Relaxed structures from a DFT study of gaseous BaF2; name: barium difluoride

They can include metastable forms and fragments. An ion may have rearranged or come apart. Learned potentials proposed many of the starting structures.

The neutral form of BaF2 (1 Ba and 2 F atoms, singlet), relaxed in ωB97X-D3(BJ):
3
pbc="F F F"
Ba 0.287 0.606 0.252
F -1.791 0.076 0.837
F 1.504 -0.683 -1.089

The cation of BaF2 (1 Ba and 2 F atoms, charge +1, doublet), relaxed in ωB97X-D3(BJ):
3
pbc="F F F"
Ba 0.592 1.177 0.512
F -1.113 -0.382 0.224
F 0.521 -0.795 -0.735

The anion of BaF2 (1 Ba and 2 F atoms, charge -1, doublet), relaxed in ωB97X-D3(BJ):
3
pbc="F F F"
Ba 0.345 0.722 0.247
F -1.755 0.061 0.851
F 1.41 -0.784 -1.098
